Relaxed structures from a DFT study of interstitial H in amorphous In-Ga oxide (In:Ga = 3:1)

They can include metastable forms and reference structures, such as a clean host or a free molecule. Learned potentials proposed many of the starting structures, and made any amorphous part.

A periodic cell (Ga18HIn54O108, charge +1), relaxed in HSE06:
181
Lattice="13.3473 0 0 0 13.3473 0 0 0 13.3473" pbc="T T T"
In 10.2 4.458 0.021
In 5.859 9.794 0.047
O 10.24 0.327 0.227
In 8.561 12.123 0.17
O 3.631 4.829 0.317
In 7.957 6.947 0.304
O 7.397 0.626 0.516
Ga 5.517 5.123 0.538
O 4.382 0.601 0.728
In 3.761 2.675 0.842
O 1.888 1.596 0.874
O 5.799 3.344 0.937
In 10.409 9.736 0.869
In 0.301 10.964 0.881
O 7.013 11.043 1.149
In 1.889 5.842 1.156
O 9.439 5.984 1.311
O 0.017 6.858 1.335
In 3.061 9.093 1.277
In 0.092 2.535 1.546
O 11.58 3.885 1.459
O 6.28 6.459 1.549
In 2.632 13.089 1.611
O 8.921 8.59 1.785
In 7.434 2.324 1.9
O 9.617 11.599 1.902
O 5.072 9.267 2.034
O 3.273 11.125 2.022
O 11.985 10.048 2.154
O 3.091 7.168 2.263
O 1.253 9.452 2.258
Ga 10.429 13.327 2.252
O 11.857 1.283 2.387
O 1.022 4.416 2.445
O 0.797 12.268 2.493
O 9.133 1.204 2.774
In 12.452 5.333 2.833
Ga 9.578 7.123 2.785
In 8.049 10.319 2.897
O 3.624 2.987 2.959
O 8.431 3.821 3.038
In 12.978 8.283 2.953
In 5.064 11.269 3.077
In 10.367 2.807 3.235
O 11.319 7.065 3.221
In 5.577 7.524 3.169
O 0.95 1.91 3.452
O 3.903 13.271 3.483
O 6.334 1.609 3.609
O 11.382 12.479 3.736
Ga 4.525 1.655 3.767
In 1.825 10.851 3.792
O 6.863 11.816 3.8
In 13.15 0.301 3.88
Ga 11.42 10.684 3.916
O 6.874 8.958 3.992
Ga 7.611 5.113 4.053
In 1.966 3.494 4.235
O 11.794 3.891 4.194
O 5.836 5.61 4.167
O 8.452 6.762 4.151
In 2.434 7.086 4.231
O 0.409 6.637 4.279
O 9.702 10.028 4.26
O 12.83 9.685 4.619
O 3.803 10.902 4.784
O 4.29 7.735 4.94
In 7.074 0.193 4.961
O 2.012 9.068 5.082
O 1.453 12.505 5.129
O 2.81 5.234 5.172
O 3.858 1.711 5.562
O 10.078 2.18 5.599
In 7.534 8.163 5.744
In 3.544 12.877 5.667
O 12.452 0.829 5.834
O 7.998 4.583 5.762
Ga 3.928 9.373 5.821
Ga 9.319 10.961 5.797
O 8.766 12.699 5.81
In 4.753 5.717 5.972
In 11.986 3.072 6.14
O 0.703 3.615 6.099
Ga 0.495 9.212 6.149
Ga 8.562 2.95 6.224
In 0.291 5.76 6.252
O 5.556 12.786 6.287
O 11.005 11.302 6.363
O 7.15 1.782 6.479
In 10.594 0.171 6.572
O 11.638 5.355 6.595
O 5.698 9.525 6.553
O 6.322 6.889 6.904
O 8.273 9.935 6.883
In 0.429 12.729 6.921
O 0.381 7.689 7.145
In 4.977 2.28 7.178
O 8.967 7.143 7.22
O 0.342 10.595 7.322
In 6.457 11.268 7.446
O 5.464 4.287 7.452
Ga 10.707 6.547 7.556
O 3.307 9.327 7.597
In 7.692 5.433 7.659
O 3.857 6.49 7.849
O 2.639 12.415 7.767
O 0.922 1.119 8.038
O 8.665 3.505 8.035
O 0.953 5.248 8.2
In 5.15 8.296 8.224
O 11.22 8.289 8.15
In 11.791 10.665 8.211
O 12.088 12.753 8.227
O 11.85 2.692 8.279
In 1.249 3.21 8.283
O 9.637 0.74 8.381
In 7.742 1.511 8.617
O 3.18 2.285 8.61
In 8.99 8.855 8.622
Ga 3.174 10.821 8.663
Ga 2.31 6.271 8.821
O 5.719 1.403 8.877
O 7.391 12.521 8.915
Ga 2.368 0.468 9.048
O 4.969 11.162 8.975
O 10.336 5.578 9.153
In 13.078 7.996 9.203
O 6.985 8.826 9.186
In 10.33 3.479 9.444
In 4.994 5.283 9.354
O 10.014 10.658 9.389
In 12.591 1 9.473
O 7.116 5.78 9.661
O 1.655 7.635 9.806
In 9.416 12.587 9.818
O 3.004 4.969 9.98
O 12.655 9.939 10.107
In 5.569 12.808 10.062
O 4.711 7.514 10.228
O 0.478 2.654 10.29
O 2.455 10.339 10.271
O 3.546 0.221 10.435
O 0.9 13.171 10.419
In 4.444 2.198 10.501
O 8.579 2.605 10.477
O 9.526 8.115 10.511
O 5.563 3.868 10.729
Ga 10.449 6.531 10.739
O 11.053 0.395 10.818
In 6.777 7.558 10.805
O 12.277 6.925 10.872
In 2.928 8.442 11.228
In 10.819 9.667 11.207
In 7.53 4.282 11.34
In 0.84 11.181 11.292
O 5.961 1.04 11.458
O 11.166 3.684 11.503
O 8.331 12.896 11.536
Ga 12.892 3.188 11.789
H 6.816 11.817 11.847
In 2.377 4.636 11.858
O 9.275 5.706 11.916
O 3.041 2.582 12.027
In 1.706 0.877 12.146
O 5.879 11.764 12.13
In 8.773 1.443 12.26
O 6.56 5.765 12.447
Ga 11.734 0.07 12.508
O 1.922 6.747 12.5
O 7.21 8.512 12.539
O 9.595 10.605 12.549
O 12.434 11.712 12.64
O 12.95 1.508 12.749
In 13.286 7.626 12.666
O 1.02 9.499 12.722
O 4.017 9.105 12.816
O 0.63 4.178 12.891
O 11.457 8.566 12.884
Ga 5.791 0.22 13.053
O 1.741 12.306 13.072
O 8.502 3.231 13.248

A periodic cell (Ga18HIn54O108, charge +1), relaxed in r2SCAN:
181
Lattice="13.3473 0 0 0 13.3473 0 0 0 13.3473" pbc="T T T"
In 10.159 4.503 0.118
O 10.385 0.305 0.216
O 3.653 4.837 0.289
In 7.934 7.077 0.334
O 7.206 0.656 0.487
Ga 5.531 5.164 0.491
O 1.913 1.613 0.837
In 3.81 2.68 0.818
In 10.402 9.87 0.796
O 4.348 0.588 0.884
O 5.853 3.387 0.887
In 0.342 10.909 0.893
O 6.992 11.153 1.101
In 1.931 5.839 1.165
In 3.069 9.112 1.241
O 9.401 6.053 1.316
O 0.022 6.836 1.343
In 0.138 2.545 1.533
O 11.577 3.901 1.476
O 6.271 6.491 1.531
O 8.931 8.657 1.736
In 2.553 13.146 1.715
O 9.562 11.66 1.773
In 7.465 2.383 1.876
O 5.082 9.336 1.979
O 3.217 11.15 2.038
O 11.966 10.064 2.149
Ga 10.438 13.338 2.184
O 3.152 7.175 2.262
O 1.258 9.414 2.261
O 11.879 1.315 2.394
O 1.059 4.397 2.455
O 0.737 12.247 2.512
O 9.128 1.216 2.697
In 12.48 5.34 2.846
Ga 9.578 7.206 2.781
In 8.031 10.383 2.821
O 3.674 3.014 2.939
In 12.95 8.29 2.941
O 8.482 3.879 2.986
In 5.528 7.566 3.127
In 5.053 11.287 3.055
In 10.391 2.799 3.232
O 11.303 7.066 3.252
O 1.06 1.818 3.414
O 3.921 13.283 3.529
O 6.373 1.659 3.605
O 11.328 12.5 3.707
Ga 4.559 1.674 3.761
In 1.811 10.831 3.808
O 6.86 11.846 3.801
In 13.128 0.304 3.885
O 6.848 9.009 3.936
Ga 11.423 10.705 3.933
Ga 7.599 5.151 3.992
O 5.816 5.619 4.116
O 8.432 6.809 4.127
O 11.872 3.851 4.182
In 2.443 7.087 4.222
O 9.685 10.043 4.2
In 2.017 3.437 4.251
O 0.408 6.642 4.26
O 12.858 9.71 4.608
O 3.81 10.908 4.79
O 4.304 7.737 4.941
In 7.079 0.208 4.959
O 2.026 9.054 5.085
O 1.451 12.507 5.124
O 2.784 5.234 5.193
O 3.852 1.768 5.549
O 10.079 2.159 5.539
O 7.957 4.573 5.689
In 7.505 8.189 5.694
In 3.543 12.893 5.673
O 12.459 0.821 5.843
Ga 3.942 9.377 5.818
Ga 9.313 10.951 5.759
O 8.747 12.685 5.861
In 4.765 5.686 5.955
Ga 8.556 2.949 6.147
In 12.014 3.044 6.122
O 0.751 3.559 6.094
Ga 0.507 9.185 6.141
In 0.347 5.714 6.222
O 11.033 11.272 6.281
O 5.553 12.841 6.32
O 7.17 1.766 6.489
O 5.714 9.535 6.539
In 10.596 0.154 6.581
O 11.664 5.326 6.553
O 6.324 6.888 6.872
O 8.287 9.92 6.858
In 0.445 12.692 6.927
O 0.393 7.652 7.12
In 5.018 2.22 7.199
O 8.983 7.116 7.179
O 0.368 10.56 7.327
O 5.508 4.26 7.461
Ga 10.731 6.541 7.491
In 6.468 11.284 7.453
In 7.681 5.413 7.617
O 3.313 9.301 7.594
O 3.861 6.452 7.824
O 2.652 12.382 7.763
O 8.716 3.517 7.931
O 0.951 1.085 8.04
O 11.231 8.284 8.117
O 0.924 5.223 8.208
In 5.156 8.268 8.21
In 11.79 10.611 8.163
O 12.073 12.716 8.211
O 11.922 2.676 8.251
In 1.292 3.183 8.282
O 9.688 0.739 8.425
In 7.779 1.504 8.641
O 3.222 2.23 8.603
In 8.985 8.82 8.587
Ga 3.205 10.796 8.668
Ga 2.324 6.217 8.799
O 5.763 1.352 8.931
Ga 2.403 0.429 9.046
O 4.989 11.157 8.983
O 7.428 12.466 8.961
O 10.418 5.589 9.118
In 13.097 7.946 9.178
O 6.985 8.819 9.168
In 10.358 3.507 9.309
In 5.017 5.255 9.375
O 10.023 10.626 9.351
In 12.625 0.965 9.456
O 7.162 5.748 9.646
O 1.674 7.585 9.787
In 9.404 12.535 9.85
O 2.998 4.891 9.947
O 12.682 9.892 10.08
O 4.735 7.436 10.211
In 5.672 12.667 10.241
O 0.511 2.62 10.3
O 2.495 10.284 10.271
O 8.643 2.688 10.366
O 0.866 13.093 10.411
O 3.493 0.192 10.503
In 4.49 2.148 10.515
O 9.502 8.081 10.501
Ga 10.461 6.522 10.718
O 5.584 3.85 10.779
In 6.816 7.534 10.796
O 11.129 0.373 10.87
O 12.286 6.898 10.872
In 2.938 8.368 11.223
In 10.837 9.639 11.165
In 0.87 11.107 11.275
In 7.566 4.237 11.36
O 11.097 3.335 11.543
O 8.458 13.287 11.515
O 5.854 0.969 11.603
Ga 12.898 3.053 11.812
In 2.329 4.584 11.839
O 9.365 5.616 11.884
In 9.605 1.664 11.987
O 3.072 2.579 12.028
In 1.808 0.8 12.109
O 5.642 11.695 12.172
O 6.637 5.797 12.431
O 9.591 10.706 12.407
O 1.884 6.663 12.477
O 7.233 8.592 12.492
Ga 11.887 13.27 12.535
O 12.431 11.535 12.625
In 13.268 7.597 12.672
O 1.083 9.424 12.728
O 13.031 1.39 12.76
O 4.06 8.923 12.811
O 0.571 4.102 12.914
O 11.428 8.57 12.885
H 7.27 1.179 13.008
O 1.724 12.257 13.095
Ga 5.529 13.287 13.078
O 8.592 3.097 13.21
In 5.836 9.904 13.278
In 8.487 12.217 13.326

A periodic cell (Ga18HIn54O108, charge +1), relaxed in HSE06:
181
Lattice="13.3473 0 0 0 13.3473 0 0 0 13.3473" pbc="T T T"
In 10.125 4.505 0.126
O 10.411 0.315 0.199
O 3.644 4.82 0.31
In 7.875 7.083 0.36
O 7.214 0.645 0.497
Ga 5.527 5.142 0.507
In 10.397 9.853 0.782
O 4.351 0.592 0.882
O 1.915 1.605 0.862
In 3.8 2.672 0.852
O 5.84 3.374 0.934
In 0.356 10.917 0.89
O 7.063 11.099 1.046
In 1.93 5.864 1.161
O 9.35 6.055 1.302
O 0.03 6.85 1.335
In 3.084 9.116 1.274
In 0.138 2.547 1.526
O 11.561 3.924 1.464
O 6.21 6.513 1.524
O 8.938 8.655 1.736
In 2.574 13.126 1.703
O 9.59 11.663 1.759
In 7.451 2.362 1.908
O 5.093 9.347 1.995
O 11.973 10.049 2.113
O 3.224 11.142 2.063
Ga 10.456 0.004 2.163
O 3.121 7.189 2.276
O 1.258 9.431 2.262
O 11.889 1.333 2.382
O 1.05 4.414 2.429
O 0.759 12.253 2.511
O 9.152 1.238 2.663
In 12.478 5.339 2.837
Ga 9.578 7.198 2.769
In 8.034 10.388 2.807
In 12.959 8.288 2.93
O 3.663 2.986 2.974
O 8.465 3.87 2.994
In 5.539 7.58 3.149
In 5.034 11.274 3.098
In 10.39 2.81 3.219
O 11.312 7.062 3.199
O 1.013 1.871 3.43
O 3.908 13.27 3.543
O 6.368 1.623 3.625
O 6.851 11.86 3.739
O 11.365 12.498 3.665
Ga 4.554 1.651 3.792
In 1.809 10.84 3.813
In 13.135 0.315 3.873
O 6.876 9.001 3.944
Ga 11.418 10.705 3.863
Ga 7.613 5.153 4.012
O 5.838 5.651 4.134
O 8.457 6.802 4.134
In 1.992 3.479 4.224
O 11.837 3.875 4.179
In 2.433 7.093 4.234
O 9.688 10.077 4.185
O 0.407 6.634 4.267
O 12.818 9.695 4.59
O 3.795 10.895 4.808
O 4.288 7.746 4.94
In 7.059 0.174 4.981
O 2 9.06 5.084
O 1.458 12.506 5.131
O 2.809 5.237 5.167
O 10.074 2.168 5.55
O 3.901 1.707 5.593
O 7.948 4.56 5.703
In 7.51 8.187 5.703
In 3.552 12.873 5.696
O 12.446 0.814 5.824
Ga 3.932 9.37 5.836
Ga 9.32 10.958 5.756
O 8.765 12.695 5.807
In 4.767 5.697 5.955
In 12.007 3.044 6.106
O 0.733 3.581 6.079
Ga 0.47 9.189 6.126
Ga 8.547 2.937 6.163
In 0.324 5.728 6.237
O 11.007 11.302 6.327
O 5.57 12.752 6.308
O 7.163 1.754 6.502
In 10.588 0.162 6.584
O 11.663 5.335 6.565
O 5.708 9.518 6.555
O 8.293 9.914 6.845
O 6.331 6.885 6.867
In 0.437 12.704 6.913
O 0.37 7.664 7.121
In 5.02 2.244 7.226
O 8.983 7.111 7.195
O 0.336 10.571 7.301
O 5.491 4.271 7.456
Ga 10.733 6.547 7.505
In 6.457 11.246 7.494
In 7.681 5.418 7.617
O 3.32 9.298 7.607
O 3.878 6.451 7.842
O 2.652 12.379 7.775
O 8.7 3.522 7.942
O 0.959 1.087 8.028
O 11.229 8.285 8.128
O 11.867 2.646 8.222
O 0.989 5.211 8.18
In 5.159 8.255 8.214
In 11.786 10.648 8.177
O 12.095 12.737 8.21
In 1.306 3.176 8.255
O 9.64 0.687 8.412
O 3.22 2.242 8.616
In 8.995 8.823 8.582
In 7.772 1.512 8.65
Ga 3.196 10.791 8.678
Ga 2.342 6.224 8.825
O 5.766 1.352 8.929
O 4.973 11.144 9.006
O 7.4 12.426 8.996
Ga 2.399 0.432 9.052
O 10.437 5.582 9.121
In 13.104 7.98 9.178
O 6.996 8.809 9.154
In 10.355 3.512 9.307
In 12.63 0.978 9.446
In 5.024 5.247 9.379
O 10.02 10.629 9.356
O 7.148 5.757 9.643
O 1.673 7.593 9.793
In 9.375 12.522 9.855
O 3.025 4.932 9.995
O 12.672 9.911 10.072
O 0.484 2.644 10.248
O 4.74 7.461 10.218
O 2.474 10.28 10.274
In 5.651 12.65 10.257
O 8.649 2.683 10.359
O 0.884 13.113 10.42
O 3.502 0.199 10.496
In 4.5 2.137 10.529
O 9.509 8.075 10.489
O 5.612 3.828 10.747
Ga 10.475 6.521 10.713
In 6.817 7.538 10.78
O 11.139 0.378 10.852
O 12.292 6.931 10.864
In 2.937 8.378 11.232
In 10.837 9.621 11.152
In 0.871 11.121 11.279
In 7.578 4.23 11.357
O 11.104 3.312 11.516
O 8.484 13.286 11.532
O 5.862 0.952 11.595
Ga 12.903 3.052 11.784
In 2.34 4.577 11.86
O 9.392 5.581 11.857
In 9.622 1.668 11.972
O 3.076 2.567 12.037
In 1.821 0.796 12.126
O 5.611 11.7 12.192
O 9.627 10.707 12.398
O 6.648 5.756 12.457
O 1.883 6.665 12.486
O 7.189 8.564 12.488
Ga 11.902 13.285 12.511
O 12.476 11.568 12.625
O 13.057 1.396 12.735
In 13.271 7.612 12.67
O 1.06 9.438 12.717
O 4.032 8.957 12.83
O 0.575 4.092 12.886
O 11.43 8.572 12.871
H 7.306 1.17 13.028
O 1.754 12.262 13.103
Ga 5.543 13.299 13.083
O 8.594 3.089 13.186
In 5.824 9.91 13.273
In 8.522 12.21 13.323

A periodic cell (Ga18HIn54O108, charge +1), relaxed in r2SCAN:
181
Lattice="13.3473 0 0 0 13.3473 0 0 0 13.3473" pbc="T T T"
In 10.246 4.516 0.045
In 8.376 12.078 0.025
O 10.251 0.351 0.218
O 3.666 4.853 0.293
In 7.967 7.045 0.313
O 7.407 0.637 0.532
Ga 5.54 5.162 0.534
O 4.409 0.637 0.809
O 1.92 1.618 0.835
In 3.802 2.695 0.824
In 10.402 9.836 0.836
O 5.839 3.381 0.908
In 0.296 10.968 0.882
In 1.881 5.802 1.135
In 3.044 9.081 1.248
O 9.452 6.032 1.304
O 0.01 6.844 1.333
O 6.898 11.107 1.262
In 0.12 2.535 1.54
O 11.604 3.897 1.482
O 6.34 6.449 1.568
In 2.63 13.118 1.627
O 8.93 8.631 1.758
O 9.53 11.625 1.798
In 7.45 2.35 1.889
O 5.039 9.264 2.009
O 3.262 11.139 2.013
O 3.114 7.133 2.236
O 11.973 10.07 2.163
Ga 10.381 13.323 2.185
O 1.248 9.441 2.254
O 11.845 1.29 2.367
O 1.041 4.398 2.478
O 0.781 12.276 2.485
O 9.109 1.184 2.82
Ga 9.594 7.171 2.773
O 3.652 3.024 2.946
In 12.47 5.334 2.871
In 12.965 8.292 2.943
In 8.051 10.35 2.895
O 8.476 3.836 3.032
In 5.103 11.268 3.031
In 5.55 7.529 3.139
In 10.392 2.787 3.244
O 11.317 7.07 3.269
O 1.006 1.845 3.427
O 3.927 13.283 3.487
O 6.35 1.669 3.615
O 11.326 12.484 3.694
Ga 4.538 1.677 3.755
In 1.84 10.852 3.775
In 13.113 0.293 3.864
O 6.867 11.79 3.934
Ga 7.632 5.125 4.028
O 6.851 8.973 3.953
Ga 11.432 10.698 3.953
O 5.848 5.588 4.149
O 8.455 6.788 4.13
O 11.843 3.855 4.215
In 2.446 7.061 4.201
O 9.706 10.018 4.241
In 2.002 3.437 4.26
O 0.411 6.641 4.273
O 12.857 9.698 4.622
O 3.828 10.917 4.784
In 7.147 0.255 4.925
O 4.301 7.704 4.935
O 2.034 9.057 5.058
O 1.44 12.506 5.11
O 2.778 5.228 5.216
O 3.834 1.765 5.545
O 10.098 2.162 5.613
In 3.523 12.905 5.631
O 8.066 4.619 5.743
In 7.556 8.16 5.687
O 12.453 0.816 5.841
Ga 3.912 9.355 5.788
Ga 9.32 10.955 5.782
O 8.744 12.683 5.878
In 4.783 5.665 5.964
O 0.757 3.554 6.122
Ga 0.527 9.201 6.139
Ga 8.597 2.978 6.218
In 12.023 3.054 6.165
In 0.389 5.723 6.238
O 11.037 11.292 6.301
O 5.546 12.937 6.304
O 7.202 1.812 6.499
O 5.688 9.513 6.504
In 10.573 0.182 6.613
O 11.711 5.335 6.604
O 8.269 9.91 6.84
O 6.356 6.896 6.896
In 0.432 12.735 6.917
O 0.425 7.671 7.13
In 5.088 2.124 7.172
O 9.031 7.156 7.178
O 0.387 10.59 7.321
In 6.368 11.297 7.311
O 5.524 4.209 7.431
Ga 10.776 6.565 7.515
In 7.753 5.471 7.648
O 3.3 9.295 7.576
O 2.63 12.395 7.741
O 3.908 6.464 7.819
O 0.979 1.12 8.044
O 8.755 3.568 8.034
O 11.265 8.314 8.118
O 0.998 5.22 8.211
In 5.176 8.305 8.205
In 11.819 10.64 8.167
O 12.045 12.766 8.229
O 11.83 2.634 8.287
In 1.401 3.193 8.277
O 9.454 0.658 8.385
O 3.306 2.195 8.599
In 9.019 8.853 8.578
Ga 3.154 10.795 8.634
In 7.781 1.79 8.784
Ga 2.372 6.244 8.801
O 5.857 1.139 8.892
O 4.939 11.193 8.926
Ga 2.426 0.412 9.055
O 10.389 5.638 9.139
O 7.458 11.84 9.126
In 13.125 7.995 9.186
O 7.008 8.938 9.2
In 5.077 5.26 9.31
O 10.069 10.648 9.365
In 12.668 1.013 9.48
In 10.443 3.565 9.49
H 7.417 10.932 9.493
O 7.177 5.855 9.651
O 1.698 7.601 9.778
O 3.084 4.917 9.939
In 9.581 12.598 9.873
O 12.704 9.94 10.094
O 4.742 7.514 10.193
O 0.562 2.682 10.302
O 2.466 10.321 10.258
In 5.618 12.62 10.3
O 0.925 13.151 10.392
O 3.549 0.183 10.502
In 4.541 2.127 10.489
O 8.699 2.713 10.527
O 5.77 3.753 10.532
O 9.513 8.136 10.497
Ga 10.467 6.575 10.737
O 11.135 0.442 10.822
In 6.8 7.622 10.813
O 12.294 6.958 10.868
In 2.943 8.415 11.208
In 10.855 9.675 11.187
In 0.857 11.173 11.292
In 7.598 4.365 11.371
O 8.377 13.035 11.447
O 5.996 1.029 11.523
O 11.255 3.769 11.527
Ga 12.96 3.197 11.81
In 2.419 4.635 11.827
O 9.302 5.747 11.918
O 3.129 2.603 11.997
In 1.793 0.868 12.111
In 8.789 1.491 12.321
O 5.798 11.785 12.268
O 6.538 5.83 12.415
Ga 11.762 0.09 12.533
O 1.92 6.731 12.468
O 7.203 8.608 12.548
O 9.562 10.64 12.465
O 12.407 11.699 12.633
O 12.991 1.517 12.75
In 13.287 7.633 12.674
O 1.039 9.494 12.736
O 4.024 9.02 12.8
O 0.697 4.175 12.937
O 11.446 8.59 12.892
Ga 5.773 0.146 13.103
O 1.738 12.303 13.065
O 8.529 3.294 13.284
In 5.796 9.927 13.329

A periodic cell (Ga18HIn54O108, charge +1), relaxed in HSE06:
181
Lattice="13.3473 0 0 0 13.3473 0 0 0 13.3473" pbc="T T T"
In 10.229 4.515 0.03
In 8.425 12.081 0.028
O 10.267 0.367 0.197
O 3.657 4.837 0.317
In 7.929 7.036 0.315
O 7.406 0.63 0.538
Ga 5.536 5.145 0.552
O 4.414 0.64 0.816
In 10.405 9.818 0.818
O 1.922 1.614 0.856
In 3.799 2.686 0.857
In 0.314 10.979 0.883
O 5.827 3.374 0.957
In 1.879 5.829 1.128
O 6.982 11.05 1.19
O 9.417 6.03 1.281
O 0.018 6.86 1.323
In 3.065 9.086 1.285
In 0.12 2.538 1.531
O 11.592 3.916 1.467
O 6.294 6.476 1.556
In 2.65 13.107 1.625
O 8.944 8.627 1.752
O 9.571 11.628 1.787
In 7.436 2.327 1.92
O 5.058 9.279 2.03
O 3.269 11.135 2.036
O 11.985 10.055 2.126
O 3.085 7.147 2.246
Ga 10.406 13.336 2.166
O 11.865 1.302 2.35
O 1.256 9.456 2.258
O 1.033 4.414 2.449
O 0.804 12.282 2.486
O 9.145 1.216 2.768
Ga 9.597 7.16 2.753
In 12.469 5.333 2.863
In 12.977 8.29 2.931
In 8.059 10.351 2.874
O 3.644 2.99 2.982
O 8.459 3.828 3.038
In 5.081 11.252 3.073
In 10.394 2.808 3.208
O 11.328 7.066 3.217
In 5.574 7.546 3.159
O 0.966 1.893 3.438
O 3.916 13.267 3.507
O 6.35 1.627 3.637
O 11.368 12.483 3.655
Ga 4.538 1.649 3.789
In 1.84 10.861 3.782
In 13.125 0.306 3.855
Ga 11.43 10.697 3.884
O 6.863 11.808 3.851
Ga 7.649 5.125 4.048
O 6.889 8.964 3.963
O 8.487 6.778 4.134
In 1.978 3.478 4.231
O 11.806 3.876 4.209
O 5.873 5.619 4.162
In 2.44 7.065 4.208
O 9.71 10.052 4.224
O 0.413 6.631 4.279
O 12.822 9.683 4.603
O 3.814 10.9 4.801
O 4.288 7.71 4.93
In 7.107 0.211 4.965
O 2.013 9.059 5.059
O 1.452 12.506 5.118
O 2.805 5.227 5.185
O 3.887 1.694 5.591
O 10.091 2.168 5.64
In 7.569 8.152 5.695
In 3.537 12.878 5.66
O 12.444 0.813 5.824
O 8.058 4.604 5.761
Ga 3.897 9.344 5.805
Ga 9.327 10.965 5.775
O 8.773 12.699 5.81
In 4.787 5.674 5.956
In 12.01 3.057 6.15
O 0.735 3.577 6.106
Ga 0.493 9.204 6.124
Ga 8.581 2.961 6.237
In 0.368 5.738 6.253
O 11.012 11.319 6.344
O 5.569 12.827 6.307
O 7.184 1.799 6.514
O 5.68 9.487 6.52
In 10.569 0.191 6.617
O 11.712 5.344 6.619
O 8.276 9.911 6.829
O 6.367 6.885 6.887
In 0.426 12.746 6.902
O 0.402 7.683 7.13
In 5.088 2.147 7.206
O 9.032 7.157 7.189
O 0.358 10.6 7.294
O 5.495 4.214 7.414
In 6.362 11.237 7.371
Ga 10.779 6.574 7.529
In 7.764 5.479 7.65
O 3.304 9.296 7.589
O 3.929 6.459 7.837
O 2.63 12.393 7.756
O 0.985 1.123 8.03
O 8.723 3.564 8.052
O 11.264 8.315 8.128
O 1.071 5.215 8.18
In 5.173 8.282 8.206
In 11.817 10.673 8.179
O 12.07 12.786 8.222
O 11.78 2.615 8.268
In 1.402 3.189 8.25
O 9.414 0.608 8.379
O 3.297 2.213 8.618
In 9.027 8.864 8.573
Ga 3.145 10.791 8.647
In 7.779 1.776 8.795
Ga 2.395 6.259 8.83
O 5.854 1.145 8.896
O 4.923 11.181 8.956
Ga 2.42 0.42 9.059
O 10.388 5.627 9.138
In 13.131 8.026 9.186
O 7.016 8.919 9.183
O 7.435 11.815 9.168
In 5.081 5.223 9.294
O 10.069 10.657 9.369
In 12.673 1.027 9.465
In 10.433 3.563 9.491
H 7.405 10.918 9.547
O 7.144 5.856 9.643
O 1.696 7.615 9.784
In 9.58 12.595 9.893
O 3.117 4.967 9.989
O 12.696 9.958 10.087
O 0.526 2.712 10.249
O 4.729 7.568 10.2
O 2.442 10.326 10.265
In 5.584 12.609 10.317
O 0.937 13.179 10.406
O 3.552 0.19 10.493
In 4.544 2.115 10.509
O 8.698 2.7 10.529
O 5.785 3.728 10.511
O 9.528 8.135 10.477
Ga 10.474 6.574 10.727
O 11.157 0.423 10.798
In 6.775 7.62 10.794
O 12.297 6.98 10.856
In 2.941 8.435 11.219
In 10.857 9.655 11.171
In 0.854 11.193 11.3
In 7.599 4.358 11.364
O 5.988 1.005 11.527
O 11.255 3.77 11.517
O 8.394 13.036 11.469
Ga 12.964 3.21 11.782
In 2.436 4.633 11.85
O 9.305 5.733 11.892
O 3.127 2.593 12.007
In 1.798 0.867 12.134
In 8.769 1.493 12.336
O 5.743 11.78 12.274
O 6.539 5.79 12.432
Ga 11.776 0.109 12.513
O 1.919 6.74 12.475
O 7.171 8.575 12.532
O 9.607 10.651 12.453
O 12.453 11.74 12.644
O 13.009 1.534 12.727
In 13.29 7.649 12.668
O 1.009 9.514 12.726
O 4.002 9.044 12.825
O 0.703 4.178 12.905
O 11.445 8.584 12.874
Ga 5.777 0.13 13.111
O 1.768 12.311 13.072
O 8.521 3.298 13.264
In 5.795 9.926 13.317
